Relaxed structures from a DFT study of the etch step (*N)2(*NH)Si(OH) + HCOOH(g) → (*N)(*NH)Si(OCHO)(OH) + *NH (HCOOH breaking the Si-N back bond (to *N)) on β-Si3N4(0001) with 6.0 NH2 and 6.0 NH per nm²

They can include metastable forms, forms that only their symmetry keeps from distorting, and reference structures, such as a clean host or a free molecule. Many lattices were held, and may come from another functional. Learned potentials proposed many of the starting structures, and made any amorphous part.

A slab (1 C, 46 H, 68 N, 3 O and 45 Si atoms), relaxed in r2SCAN+rVV10 with the first 60 atoms held:
163
Lattice="13.1581 0 0 -6.5791 11.3953 0 0 0 25" pbc="T T F"
H 10.907 0.976 6
H 6.859 1.361 6
H 1.971 1.461 6
H 4.328 4.775 6
H 0.28 5.159 6
H 8.55 5.26 6
H -2.251 8.573 6
H 6.859 8.958 6
H 1.971 9.058 6
H 4.546 1.866 6.36
H -0.657 2.727 6.36
H 9.269 3.005 6.359
H -2.033 5.664 6.36
H 5.922 6.525 6.36
H 2.689 6.803 6.359
H 4.546 9.463 6.36
H -0.657 10.323 6.36
H -3.89 10.602 6.359
N 8.772 0 7.197
Si 10.487 0.212 7.197
Si 7.731 1.379 7.197
Si 1.52 2.207 7.197
N -0.203 2.392 7.197
N 4.609 2.426 7.197
N 8.752 2.779 7.197
N 2.193 3.798 7.197
Si 3.908 4.011 7.197
Si 1.152 5.177 7.197
Si 8.099 6.006 7.197
N -1.97 6.225 7.197
N 6.376 6.191 7.197
N 2.173 6.577 7.197
N -4.386 7.597 7.197
Si -2.672 7.809 7.197
Si 7.731 8.975 7.197
Si 1.52 9.804 7.197
N -0.203 9.989 7.197
N 4.609 10.023 7.197
N -4.406 10.375 7.197
N 4.386 0 8.649
N 10.985 1.02 8.649
N 1.97 1.372 8.649
N 6.783 1.406 8.649
Si 5.059 1.591 8.649
Si -1.152 2.42 8.649
Si 9.251 3.586 8.649
N -2.193 3.799 8.649
N 4.406 4.818 8.649
N 0.203 5.205 8.649
N 8.549 5.171 8.649
Si -1.52 5.389 8.649
Si 5.427 6.218 8.649
Si 2.672 7.384 8.649
N 4.386 7.597 8.649
N -2.173 8.617 8.649
N 1.97 8.969 8.649
N 6.782 9.003 8.649
Si 5.059 9.188 8.649
Si -1.152 10.017 8.649
Si -3.908 11.183 8.649
Si 10.494 0.199 10.102
Si 7.74 1.388 10.102
Si 1.508 2.213 10.098
N -0.217 2.391 10.094
N 4.618 2.416 10.097
N 8.761 2.791 10.093
N 2.192 3.804 10.145
Si 3.914 4.001 10.102
Si 1.157 5.193 10.105
Si 8.085 6.006 10.101
N -1.955 6.212 10.094
N 6.359 6.183 10.092
N 2.178 6.592 10.093
N -4.384 7.595 10.127
Si -2.663 7.797 10.103
Si 7.738 8.984 10.1
Si 1.504 9.804 10.102
N -0.22 9.991 10.095
N 4.617 10.01 10.092
N -4.403 10.392 10.095
N 2.194 11.394 10.131
N 1.975 1.398 11.548
N 6.791 8.995 11.546
N 4.386 0.005 11.647
N 10.992 1.001 11.556
N 6.799 1.415 11.557
Si 5.08 1.586 11.553
Si -1.162 2.406 11.556
Si 9.248 3.601 11.554
N -2.191 3.797 11.647
N 4.4 4.804 11.557
N 0.219 5.212 11.566
N 8.533 5.172 11.552
Si -1.507 5.386 11.557
Si 5.416 6.21 11.552
Si 2.667 7.401 11.553
N 4.383 7.596 11.641
N -2.169 8.604 11.553
N 1.949 8.971 11.556
Si 5.077 9.182 11.552
Si -1.167 10.007 11.556
Si -3.914 11.201 11.555
N -0.147 2.424 12.932
N 4.575 2.469 12.93
N 8.755 2.725 12.936
N 6.43 6.234 12.925
N -2.037 6.259 12.924
N 2.186 6.511 12.932
N -0.157 10.015 12.934
N 4.563 10.047 12.931
N -4.438 10.324 12.905
Si 10.48 0.223 13.021
Si 7.728 1.363 13.022
Si 1.532 2.188 13.016
Si 3.918 4.039 13.032
Si 1.134 5.171 13.036
Si 8.123 6.013 13.013
Si -2.689 7.843 13.023
Si 7.717 8.963 13.014
Si 1.536 9.805 13.02
N -4.39 7.602 13.18
N 2.194 11.393 13.185
N 2.201 3.793 13.294
H 9.513 2.681 13.619
H -0.497 3.08 13.631
H -2.467 5.628 13.603
H 2.947 6.479 13.611
H 6.105 6.938 13.591
H 4.167 9.412 13.625
H -0.524 10.654 13.638
H 4.463 1.866 13.737
H -3.909 10.538 13.742
N 10.93 1.125 14.423
O 1.87 1.303 14.351
N 6.739 1.31 14.441
N 4.407 4.968 14.392
N 0.103 5.143 14.413
H 5.382 5.229 14.443
N 8.678 5.176 14.418
H -0.611 5.86 14.439
N -2.226 8.709 14.438
N 6.717 8.889 14.423
N 2.092 8.965 14.423
H 11.917 1.289 14.576
H 8.376 4.221 14.553
H 1.773 8.016 14.56
H -1.242 8.871 14.602
H 6.093 9.671 14.571
H 6.195 2.125 14.693
H 2.665 1.501 14.87
H 2.197 3.655 15.102
H 10.474 0.826 15.276
H 7.209 0.941 15.257
H 4.004 4.794 15.297
H 0.524 5.003 15.321
H 8.632 5.709 15.276
H -2.704 8.435 15.286
H 7.233 8.68 15.269
H 2.057 9.497 15.282
O 2.162 3.761 16.12
O 3.718 2.128 16.209
C 2.988 2.942 16.738
H 2.949 3.089 17.828

A slab (1 C, 46 H, 68 N, 3 O and 45 Si atoms), relaxed in r2SCAN+rVV10 with the first 60 atoms held:
163
Lattice="13.1581 0 0 -6.5791 11.3953 0 0 0 25" pbc="T T F"
H 10.907 0.976 6
H 6.859 1.361 6
H 1.971 1.461 6
H 4.328 4.775 6
H 0.28 5.159 6
H 8.55 5.26 6
H -2.251 8.573 6
H 6.859 8.958 6
H 1.971 9.058 6
H 4.546 1.866 6.36
H -0.657 2.727 6.36
H 9.269 3.005 6.359
H -2.033 5.664 6.36
H 5.922 6.525 6.36
H 2.689 6.803 6.359
H 4.546 9.463 6.36
H -0.657 10.323 6.36
H -3.89 10.602 6.359
N 8.772 0 7.197
Si 10.487 0.212 7.197
Si 7.731 1.379 7.197
Si 1.52 2.207 7.197
N -0.203 2.392 7.197
N 4.609 2.426 7.197
N 8.752 2.779 7.197
N 2.193 3.798 7.197
Si 3.908 4.011 7.197
Si 1.152 5.177 7.197
Si 8.099 6.006 7.197
N -1.97 6.225 7.197
N 6.376 6.191 7.197
N 2.173 6.577 7.197
N -4.386 7.597 7.197
Si -2.672 7.809 7.197
Si 7.731 8.975 7.197
Si 1.52 9.804 7.197
N -0.203 9.989 7.197
N 4.609 10.023 7.197
N -4.406 10.375 7.197
N 4.386 0 8.649
N 10.985 1.02 8.649
N 1.97 1.372 8.649
N 6.783 1.406 8.649
Si 5.059 1.591 8.649
Si -1.152 2.42 8.649
Si 9.251 3.586 8.649
N -2.193 3.799 8.649
N 4.406 4.818 8.649
N 0.203 5.205 8.649
N 8.549 5.171 8.649
Si -1.52 5.389 8.649
Si 5.427 6.218 8.649
Si 2.672 7.384 8.649
N 4.386 7.597 8.649
N -2.173 8.617 8.649
N 1.97 8.969 8.649
N 6.782 9.003 8.649
Si 5.059 9.188 8.649
Si -1.152 10.017 8.649
Si -3.908 11.183 8.649
N 8.773 0 10.129
Si 10.493 0.2 10.102
Si 7.74 1.389 10.103
Si 1.506 2.212 10.097
N -0.217 2.392 10.095
N 4.619 2.416 10.097
N 8.76 2.791 10.094
Si 3.917 3.998 10.1
Si 1.158 5.196 10.102
Si 8.088 6.005 10.102
N -1.957 6.212 10.092
N 6.36 6.182 10.092
N 2.178 6.593 10.094
N -4.384 7.594 10.123
Si -2.665 7.799 10.104
Si 7.737 8.98 10.1
Si 1.503 9.807 10.102
N -0.22 9.99 10.095
N 4.618 10.011 10.092
N -4.402 10.389 10.095
N 2.193 3.805 10.167
N 1.983 1.398 11.543
Si 2.668 7.41 11.549
N 6.788 8.978 11.542
N 4.388 0.004 11.644
N 10.991 1.002 11.556
N 6.799 1.417 11.557
Si 5.082 1.581 11.553
Si -1.166 2.406 11.555
Si 9.242 3.599 11.558
N 4.402 4.81 11.551
N 0.211 5.21 11.557
N 8.536 5.174 11.552
Si -1.521 5.386 11.556
Si 5.422 6.22 11.553
N 4.382 7.598 11.644
N -2.176 8.605 11.553
N 1.952 8.977 11.554
Si 5.078 9.185 11.552
Si -1.166 10.003 11.56
Si -3.909 11.193 11.555
N 10.965 3.795 11.65
N -0.142 2.42 12.928
N 4.573 2.469 12.928
N 8.745 2.726 12.938
N 6.429 6.219 12.929
N -2.022 6.264 12.925
N 2.172 6.522 12.924
N -0.154 10.004 12.933
N 4.569 10.052 12.93
N -4.466 10.339 12.905
Si 10.479 0.226 13.024
Si 7.721 1.361 13.03
Si 1.522 2.126 13.022
Si 3.982 4.054 13.031
Si 1.086 5.226 13.033
Si 8.126 6.013 13.017
Si -2.686 7.845 13.032
Si 7.713 8.962 13.015
Si 1.538 9.805 13.023
N 8.773 -0.001 13.182
N -4.389 7.604 13.171
N 2.198 3.803 13.336
H 9.495 2.697 13.63
H -0.491 3.06 13.642
H -2.429 5.636 13.62
H 2.914 6.496 13.625
H 6.094 6.904 13.61
H 4.183 9.417 13.63
H -0.533 10.623 13.649
H 4.361 1.866 13.718
H -4.111 10.717 13.776
O 1.974 1.296 14.323
N 10.925 1.127 14.426
N 6.733 1.29 14.439
H 2.196 3.787 14.41
N 4.368 4.976 14.409
N 0.127 5.118 14.439
N 8.687 5.183 14.421
N -2.22 8.687 14.446
N 6.721 8.887 14.425
N 2.099 8.972 14.426
H 11.909 1.276 14.607
H 8.362 4.24 14.581
H 5.334 5.222 14.557
H -0.582 5.824 14.574
H 1.761 8.037 14.603
H 6.099 9.668 14.585
H 6.13 2.056 14.7
H -1.248 8.844 14.659
H 2.592 1.653 15.043
H 7.169 0.888 15.258
H 10.441 0.853 15.271
H 3.865 4.773 15.265
H 0.597 4.86 15.302
H 8.682 5.73 15.272
H -2.788 8.568 15.271
H 7.23 8.659 15.27
H 2.109 9.523 15.274
O 2.202 3.94 16.128
O 3.489 2.106 16.204
C 2.914 3.089 16.729
H 3.057 3.239 17.819

A slab (1 C, 46 H, 68 N, 3 O and 45 Si atoms), relaxed in r2SCAN+rVV10 with the first 60 atoms held:
163
Lattice="13.1581 0 0 -6.5791 11.3953 0 0 0 25" pbc="T T F"
H 10.907 0.976 6
H 6.859 1.361 6
H 1.971 1.461 6
H 4.328 4.775 6
H 0.28 5.159 6
H 8.55 5.26 6
H -2.251 8.573 6
H 6.859 8.958 6
H 1.971 9.058 6
H 4.546 1.866 6.36
H -0.657 2.727 6.36
H 9.269 3.005 6.359
H -2.033 5.664 6.36
H 5.922 6.525 6.36
H 2.689 6.803 6.359
H 4.546 9.463 6.36
H -0.657 10.323 6.36
H -3.89 10.602 6.359
N 8.772 0 7.197
Si 10.487 0.212 7.197
Si 7.731 1.379 7.197
Si 1.52 2.207 7.197
N -0.203 2.392 7.197
N 4.609 2.426 7.197
N 8.752 2.779 7.197
N 2.193 3.798 7.197
Si 3.908 4.011 7.197
Si 1.152 5.177 7.197
Si 8.099 6.006 7.197
N -1.97 6.225 7.197
N 6.376 6.191 7.197
N 2.173 6.577 7.197
N -4.386 7.597 7.197
Si -2.672 7.809 7.197
Si 7.731 8.975 7.197
Si 1.52 9.804 7.197
N -0.203 9.989 7.197
N 4.609 10.023 7.197
N -4.406 10.375 7.197
N 4.386 0 8.649
N 10.985 1.02 8.649
N 1.97 1.372 8.649
N 6.783 1.406 8.649
Si 5.059 1.591 8.649
Si -1.152 2.42 8.649
Si 9.251 3.586 8.649
N -2.193 3.799 8.649
N 4.406 4.818 8.649
N 0.203 5.205 8.649
N 8.549 5.171 8.649
Si -1.52 5.389 8.649
Si 5.427 6.218 8.649
Si 2.672 7.384 8.649
N 4.386 7.597 8.649
N -2.173 8.617 8.649
N 1.97 8.969 8.649
N 6.782 9.003 8.649
Si 5.059 9.188 8.649
Si -1.152 10.017 8.649
Si -3.908 11.183 8.649
Si 10.51 0.203 10.111
Si 7.748 1.375 10.092
Si 1.5 2.19 10.138
N -0.22 2.402 10.095
N 4.618 2.416 10.088
N 8.747 2.787 10.083
Si 3.909 3.998 10.101
Si 1.157 5.187 10.099
Si 8.078 6.007 10.101
N -1.971 6.217 10.084
N 6.351 6.187 10.099
N 2.187 6.58 10.083
N 8.768 7.596 10.133
Si -2.669 7.799 10.099
Si 7.737 8.987 10.101
Si 1.512 9.801 10.102
N -0.214 9.987 10.092
N 4.629 10.01 10.099
N -4.39 10.382 10.092
N 2.209 11.389 10.13
N 2.19 3.787 10.182
N 6.81 1.393 11.54
Si 5.099 1.583 11.53
Si -1.181 2.459 11.542
Si 9.217 3.601 11.54
N 0.199 5.233 11.528
Si -1.522 5.386 11.539
Si 2.661 7.384 11.549
N 4.397 0.003 11.637
N 11.01 1.014 11.569
N 1.913 1.336 11.609
N 10.919 3.818 11.595
N 4.384 4.809 11.557
N 8.501 5.168 11.554
Si 5.407 6.209 11.561
N -2.163 8.592 11.556
N 1.949 8.96 11.552
N 6.799 9.014 11.56
Si 5.076 9.184 11.564
Si -1.157 9.999 11.553
Si -3.897 11.178 11.558
N 4.38 7.596 11.653
N 4.648 2.485 12.898
N -0.173 2.731 12.887
N 8.744 2.718 12.926
N -2.013 6.236 12.934
N 6.408 6.207 12.948
N 2.15 6.465 12.891
N -0.155 10.008 12.937
N 4.551 10.042 12.942
N -4.336 10.257 12.93
Si 10.485 0.228 13.029
Si 7.726 1.348 13.009
Si 3.933 4.012 13.017
Si 1.071 5.139 13.014
Si 8.103 5.987 13.024
Si -2.677 7.806 13.017
Si 7.741 8.927 13.012
Si 1.54 9.794 13.016
Si 1.319 1.879 13.162
N 8.778 7.565 13.185
N 2.195 11.385 13.176
N 2.169 3.725 13.314
H 4.319 1.843 13.612
H 9.501 2.703 13.609
H -2.425 5.602 13.62
H 2.849 6.479 13.631
H 6.073 6.891 13.628
H 4.11 9.407 13.608
H -3.574 10.201 13.607
H -0.5 10.68 13.623
H -0.776 2.715 13.707
O 0.47 0.654 13.967
H -5.54 11.274 14.078
H 2.119 3.75 14.347
N 10.927 1.131 14.436
N 6.731 1.288 14.426
O 2.675 1.439 14.376
N 4.327 4.88 14.445
N 8.664 5.149 14.427
N -2.229 8.701 14.429
N 2.094 8.942 14.412
N 6.732 8.891 14.411
N 0.319 5.295 14.547
H 6.044 9.626 14.508
H 6.139 2.087 14.613
H 8.337 4.203 14.57
H 5.289 5.14 14.606
H -0.415 5.99 14.598
H 1.747 8.005 14.574
H -1.245 8.898 14.552
H 11.906 1.005 14.696
H 0.05 4.465 15.058
H 10.322 0.965 15.23
H 7.224 1 15.262
H 3.816 4.714 15.301
H 8.618 5.689 15.282
H -2.644 8.356 15.285
H 7.211 8.709 15.283
H 2.104 9.48 15.268
C 2.572 1.845 15.606
O 1.801 2.708 16.005
H 3.285 1.341 16.283

A slab (1 C, 46 H, 68 N, 3 O and 45 Si atoms), relaxed in r2SCAN+rVV10 with the first 60 atoms held:
163
Lattice="13.1581 0 0 -6.5791 11.3953 0 0 0 25" pbc="T T F"
H 10.907 0.976 6
H 6.859 1.361 6
H 1.971 1.461 6
H 4.328 4.775 6
H 0.28 5.159 6
H 8.55 5.26 6
H -2.251 8.573 6
H 6.859 8.958 6
H 1.971 9.058 6
H 4.546 1.866 6.36
H -0.657 2.727 6.36
H 9.269 3.005 6.359
H -2.033 5.664 6.36
H 5.922 6.525 6.36
H 2.689 6.803 6.359
H 4.546 9.463 6.36
H -0.657 10.323 6.36
H -3.89 10.602 6.359
N 8.772 0 7.197
Si 10.487 0.212 7.197
Si 7.731 1.379 7.197
Si 1.52 2.207 7.197
N -0.203 2.392 7.197
N 4.609 2.426 7.197
N 8.752 2.779 7.197
N 2.193 3.798 7.197
Si 3.908 4.011 7.197
Si 1.152 5.177 7.197
Si 8.099 6.006 7.197
N -1.97 6.225 7.197
N 6.376 6.191 7.197
N 2.173 6.577 7.197
N -4.386 7.597 7.197
Si -2.672 7.809 7.197
Si 7.731 8.975 7.197
Si 1.52 9.804 7.197
N -0.203 9.989 7.197
N 4.609 10.023 7.197
N -4.406 10.375 7.197
N 4.386 0 8.649
N 10.985 1.02 8.649
N 1.97 1.372 8.649
N 6.783 1.406 8.649
Si 5.059 1.591 8.649
Si -1.152 2.42 8.649
Si 9.251 3.586 8.649
N -2.193 3.799 8.649
N 4.406 4.818 8.649
N 0.203 5.205 8.649
N 8.549 5.171 8.649
Si -1.52 5.389 8.649
Si 5.427 6.218 8.649
Si 2.672 7.384 8.649
N 4.386 7.597 8.649
N -2.173 8.617 8.649
N 1.97 8.969 8.649
N 6.782 9.003 8.649
Si 5.059 9.188 8.649
Si -1.152 10.017 8.649
Si -3.908 11.183 8.649
N 8.783 0.018 10.12
Si 10.505 0.21 10.113
Si 7.741 1.396 10.096
Si 1.49 2.185 10.144
N -0.228 2.406 10.097
N 4.604 2.411 10.087
N 8.756 2.798 10.092
Si 3.907 4 10.116
Si 1.156 5.182 10.118
Si 8.082 6.003 10.099
N -1.962 6.212 10.091
N 6.36 6.196 10.091
N 2.188 6.584 10.089
N 8.771 7.588 10.139
Si -2.664 7.794 10.098
Si 7.736 8.972 10.094
Si 1.515 9.827 10.086
N -0.209 9.993 10.084
N 4.627 10.018 10.096
N -4.361 10.336 10.065
N 2.188 3.776 10.183
N 6.792 1.427 11.543
Si 5.075 1.586 11.537
Si -1.183 2.455 11.547
Si 9.233 3.61 11.55
Si 5.41 6.216 11.545
Si 2.661 7.436 11.528
N 1.965 9.011 11.531
Si -1.146 9.994 11.542
Si -3.864 11.118 11.518
N 11.01 1.01 11.577
N 1.834 1.215 11.577
N 10.944 3.823 11.634
N 4.413 4.809 11.569
N 8.517 5.176 11.554
N 0.224 5.256 11.571
Si -1.492 5.397 11.554
N 4.385 7.607 11.639
N -2.15 8.588 11.552
N 6.801 9.037 11.56
Si 5.073 9.195 11.563
N -2.173 11.388 11.616
N 4.535 2.441 12.896
N -0.114 2.594 12.877
N 8.741 2.737 12.932
N -2.022 6.239 12.939
N 6.436 6.25 12.91
N 2.103 6.656 12.917
N -0.16 10.009 12.932
N -4.312 10.251 12.911
Si 10.477 0.231 13.046
Si 7.713 1.372 13.008
Si 8.12 6.001 13.017
Si -2.659 7.817 13.02
Si 7.759 8.925 12.999
Si 1.533 9.821 13.002
N 4.496 10.016 12.95
Si 1.028 1.361 13.084
Si 3.977 4.041 13.071
Si 1.127 5.263 13.073
N 8.76 0.014 13.156
N -4.361 7.575 13.192
N 2.296 4.053 13.362
H 3.955 9.384 13.544
H 4.149 1.814 13.593
H 9.509 2.684 13.603
H -2.476 5.603 13.597
H -3.563 10.204 13.602
H -0.506 10.684 13.615
H -0.622 2.849 13.718
H 2.786 6.723 13.663
H 6.035 6.809 13.655
O 0.073 0.234 13.76
H 2.061 3.512 14.177
H -6.146 10.844 14.205
N 6.702 1.308 14.41
O 2.207 1.452 14.353
N 8.648 5.163 14.428
N -2.214 8.715 14.429
N 2.079 9.01 14.438
N 6.807 9.005 14.44
H 5.836 9.289 14.411
N 10.802 1.164 14.468
N 0.238 5.33 14.536
H -0.638 5.828 14.548
H 6.047 2.065 14.56
H 8.364 4.203 14.563
N 4.646 4.619 14.551
H 5.634 4.826 14.601
H -1.23 8.896 14.568
H 1.643 8.123 14.657
H 11.739 1.13 14.845
H 4.11 5.274 15.102
H 10.115 1.03 15.199
H 0.232 4.531 15.154
H 7.041 8.404 15.214
H 7.179 1.063 15.268
H 8.649 5.69 15.29
H -2.654 8.395 15.282
H 2.082 9.616 15.25
C 1.872 1.756 15.598
O 0.853 2.318 15.928
H 2.659 1.464 16.311

A slab (1 C, 46 H, 68 N, 3 O and 45 Si atoms), relaxed in r2SCAN+rVV10 with the first 60 atoms held:
163
Lattice="13.1581 0 0 -6.5791 11.3953 0 0 0 25" pbc="T T F"
H 10.907 0.976 6
H 6.859 1.361 6
H 1.971 1.461 6
H 4.328 4.775 6
H 0.28 5.159 6
H 8.55 5.26 6
H -2.251 8.573 6
H 6.859 8.958 6
H 1.971 9.058 6
H 4.546 1.866 6.36
H -0.657 2.727 6.36
H 9.269 3.005 6.359
H -2.033 5.664 6.36
H 5.922 6.525 6.36
H 2.689 6.803 6.359
H 4.546 9.463 6.36
H -0.657 10.323 6.36
H -3.89 10.602 6.359
N 8.772 0 7.197
Si 10.487 0.212 7.197
Si 7.731 1.379 7.197
Si 1.52 2.207 7.197
N -0.203 2.392 7.197
N 4.609 2.426 7.197
N 8.752 2.779 7.197
N 2.193 3.798 7.197
Si 3.908 4.011 7.197
Si 1.152 5.177 7.197
Si 8.099 6.006 7.197
N -1.97 6.225 7.197
N 6.376 6.191 7.197
N 2.173 6.577 7.197
N -4.386 7.597 7.197
Si -2.672 7.809 7.197
Si 7.731 8.975 7.197
Si 1.52 9.804 7.197
N -0.203 9.989 7.197
N 4.609 10.023 7.197
N -4.406 10.375 7.197
N 4.386 0 8.649
N 10.985 1.02 8.649
N 1.97 1.372 8.649
N 6.783 1.406 8.649
Si 5.059 1.591 8.649
Si -1.152 2.42 8.649
Si 9.251 3.586 8.649
N -2.193 3.799 8.649
N 4.406 4.818 8.649
N 0.203 5.205 8.649
N 8.549 5.171 8.649
Si -1.52 5.389 8.649
Si 5.427 6.218 8.649
Si 2.672 7.384 8.649
N 4.386 7.597 8.649
N -2.173 8.617 8.649
N 1.97 8.969 8.649
N 6.782 9.003 8.649
Si 5.059 9.188 8.649
Si -1.152 10.017 8.649
Si -3.908 11.183 8.649
N 8.77 0 10.128
Si 10.491 0.201 10.104
Si 7.738 1.39 10.101
Si 1.507 2.211 10.093
N -0.22 2.394 10.1
N 4.619 2.414 10.095
N 8.758 2.794 10.095
N 2.194 3.8 10.12
Si 3.915 3.999 10.103
Si 1.161 5.188 10.097
Si 8.083 6.005 10.102
N -1.962 6.211 10.094
N 6.359 6.189 10.097
N 2.181 6.591 10.095
N -4.387 7.596 10.131
Si -2.666 7.797 10.1
Si 7.738 8.986 10.102
Si 1.507 9.805 10.101
N -0.218 9.987 10.093
N 4.619 10.011 10.095
N -4.393 10.384 10.094
N 1.963 1.378 11.533
N 0.214 5.21 11.547
Si -3.906 11.201 11.548
N 10.978 1.004 11.559
N 6.794 1.42 11.555
Si 5.076 1.588 11.557
Si -1.167 2.403 11.561
Si 9.243 3.603 11.557
N 4.408 4.798 11.56
N 8.532 5.178 11.557
Si -1.505 5.382 11.554
Si 5.415 6.202 11.561
Si 2.669 7.401 11.557
N 4.388 7.597 11.649
N -2.17 8.602 11.554
N 1.954 8.973 11.556
N 6.799 9.027 11.559
Si 5.076 9.186 11.557
Si -1.158 10.004 11.555
N -2.189 11.394 11.648
N 10.963 3.796 11.654
N -0.148 2.381 12.932
N 4.56 2.452 12.939
N 8.745 2.731 12.94
N -2.017 6.249 12.934
N 6.421 6.215 12.942
N 2.17 6.526 12.939
N -0.154 10.013 12.938
N 4.57 10.054 12.938
Si 10.478 0.226 13.029
Si 7.721 1.364 13.018
Si 1.544 2.203 12.999
Si 3.892 4.023 13.027
Si 1.156 5.157 13
Si 8.116 6.014 13.019
Si -2.679 7.82 13.014
Si 7.722 8.968 13.025
Si 1.542 9.807 13.02
N -4.393 10.342 12.962
N 2.184 3.786 13.149
N 8.77 0.003 13.175
N -4.385 7.607 13.176
H 9.503 2.695 13.622
H -2.434 5.626 13.627
H 2.931 6.466 13.62
H 6.076 6.884 13.632
H 4.163 9.421 13.628
H -3.585 10.196 13.577
H -0.489 10.702 13.614
H 4.195 1.822 13.65
H -0.604 2.669 13.789
H 1.928 0.395 14.127
O 2.053 1.352 14.306
N 6.721 1.289 14.425
N 4.293 4.917 14.441
N 8.69 5.187 14.424
N -2.243 8.734 14.413
N 6.722 8.898 14.428
N 2.114 8.983 14.423
N 10.888 1.105 14.454
N 0.267 5.288 14.5
H -0.238 6.17 14.546
H -1.268 8.968 14.542
H 6.079 2.052 14.591
H 8.369 4.238 14.561
H 5.264 5.13 14.621
H 1.837 8.024 14.577
H 6.059 9.65 14.56
H -0.417 4.557 14.682
H 11.834 1.205 14.797
H 10.263 0.95 15.233
H 7.201 1.024 15.275
H 3.802 4.622 15.277
H 8.618 5.724 15.28
H -2.673 8.427 15.276
H 7.228 8.708 15.284
H 2.11 9.52 15.279
H 1.173 4.674 15.721
O -0.158 2.757 16.038
O 1.647 4.06 16.406
C 0.928 2.967 16.546
H 1.424 2.24 17.207

A slab (1 C, 46 H, 68 N, 3 O and 45 Si atoms), relaxed in r2SCAN+rVV10 with the first 60 atoms held:
163
Lattice="13.1581 0 0 -6.5791 11.3953 0 0 0 25" pbc="T T F"
H 10.907 0.976 6
H 6.859 1.361 6
H 1.971 1.461 6
H 4.328 4.775 6
H 0.28 5.159 6
H 8.55 5.26 6
H -2.251 8.573 6
H 6.859 8.958 6
H 1.971 9.058 6
H 4.546 1.866 6.36
H -0.657 2.727 6.36
H 9.269 3.005 6.359
H -2.033 5.664 6.36
H 5.922 6.525 6.36
H 2.689 6.803 6.359
H 4.546 9.463 6.36
H -0.657 10.323 6.36
H -3.89 10.602 6.359
N 8.772 0 7.197
Si 10.487 0.212 7.197
Si 7.731 1.379 7.197
Si 1.52 2.207 7.197
N -0.203 2.392 7.197
N 4.609 2.426 7.197
N 8.752 2.779 7.197
N 2.193 3.798 7.197
Si 3.908 4.011 7.197
Si 1.152 5.177 7.197
Si 8.099 6.006 7.197
N -1.97 6.225 7.197
N 6.376 6.191 7.197
N 2.173 6.577 7.197
N -4.386 7.597 7.197
Si -2.672 7.809 7.197
Si 7.731 8.975 7.197
Si 1.52 9.804 7.197
N -0.203 9.989 7.197
N 4.609 10.023 7.197
N -4.406 10.375 7.197
N 4.386 0 8.649
N 10.985 1.02 8.649
N 1.97 1.372 8.649
N 6.783 1.406 8.649
Si 5.059 1.591 8.649
Si -1.152 2.42 8.649
Si 9.251 3.586 8.649
N -2.193 3.799 8.649
N 4.406 4.818 8.649
N 0.203 5.205 8.649
N 8.549 5.171 8.649
Si -1.52 5.389 8.649
Si 5.427 6.218 8.649
Si 2.672 7.384 8.649
N 4.386 7.597 8.649
N -2.173 8.617 8.649
N 1.97 8.969 8.649
N 6.782 9.003 8.649
Si 5.059 9.188 8.649
Si -1.152 10.017 8.649
Si -3.908 11.183 8.649
N 8.772 0 10.129
Si 10.493 0.2 10.104
Si 7.74 1.391 10.101
Si 1.503 2.212 10.089
N -0.221 2.392 10.095
N 4.617 2.413 10.095
N 8.759 2.795 10.096
N 2.192 3.799 10.131
Si 3.914 4 10.104
Si 1.159 5.191 10.103
Si 8.084 6.005 10.102
N -1.96 6.212 10.096
N 6.359 6.19 10.096
N 2.182 6.591 10.095
N 8.771 7.596 10.131
Si -2.665 7.796 10.1
Si 7.737 8.985 10.102
Si 1.509 9.804 10.102
N -0.217 9.987 10.092
N 4.619 10.01 10.094
N -4.393 10.384 10.095
N 1.954 1.372 11.532
Si -3.902 11.199 11.546
N 4.391 -0.001 11.647
N 10.987 1.002 11.556
N 6.797 1.419 11.555
Si 5.08 1.588 11.553
Si -1.167 2.405 11.558
Si 9.245 3.605 11.559
N -2.193 3.798 11.649
N 4.409 4.798 11.561
N 0.218 5.215 11.557
N 8.532 5.18 11.558
Si -1.501 5.383 11.558
Si 5.414 6.206 11.56
Si 2.668 7.399 11.558
N 4.388 7.599 11.648
N -2.173 8.605 11.554
N 1.953 8.972 11.555
N 6.799 9.033 11.561
Si 5.074 9.189 11.559
Si -1.156 10.003 11.554
N -0.155 2.404 12.934
N 4.56 2.451 12.933
N 8.751 2.731 12.941
N 6.422 6.225 12.939
N -2.011 6.253 12.939
N 2.174 6.517 12.935
N -0.154 10.016 12.936
N 4.566 10.055 12.939
Si 10.482 0.234 13.032
Si 7.727 1.364 13.018
Si 1.532 2.222 12.973
Si 3.896 4.025 13.028
Si 1.14 5.158 13.027
Si 8.117 6.019 13.019
Si -2.677 7.82 13.015
Si 7.72 8.973 13.027
Si 1.543 9.807 13.019
N -4.392 10.355 12.974
N 8.773 0.002 13.175
N 2.191 3.788 13.184
N -4.385 7.614 13.174
H 9.518 2.67 13.614
H -2.423 5.621 13.627
H 2.92 6.485 13.63
H 6.077 6.897 13.626
H 4.158 9.423 13.629
H -3.571 10.178 13.566
H -0.49 10.7 13.615
H 4.23 1.818 13.656
H -0.509 3.037 13.652
H 1.924 0.356 14.06
O 2.034 1.321 14.275
N 10.889 1.139 14.433
N 6.723 1.293 14.426
N 4.326 4.912 14.441
N 0.152 5.077 14.431
N 8.687 5.194 14.424
N -2.249 8.746 14.41
N 6.723 8.907 14.431
N 2.103 8.974 14.421
H -1.27 8.958 14.548
H 6.104 2.074 14.596
H 8.398 4.234 14.553
H 5.303 5.125 14.589
H -0.515 5.812 14.615
H 1.786 8.027 14.572
H 6.063 9.662 14.569
H 11.846 1.34 14.69
H 10.358 0.91 15.262
H 7.219 1.036 15.27
H 3.878 4.589 15.29
H 0.605 4.746 15.272
H 8.626 5.721 15.285
H -2.691 8.447 15.269
H 7.227 8.707 15.285
H 2.092 9.514 15.276
H 1.936 1.939 15.727
O -0.273 1.978 16.604
O 1.948 2.391 16.634
C 0.726 2.4 17.139
H 0.723 2.859 18.143
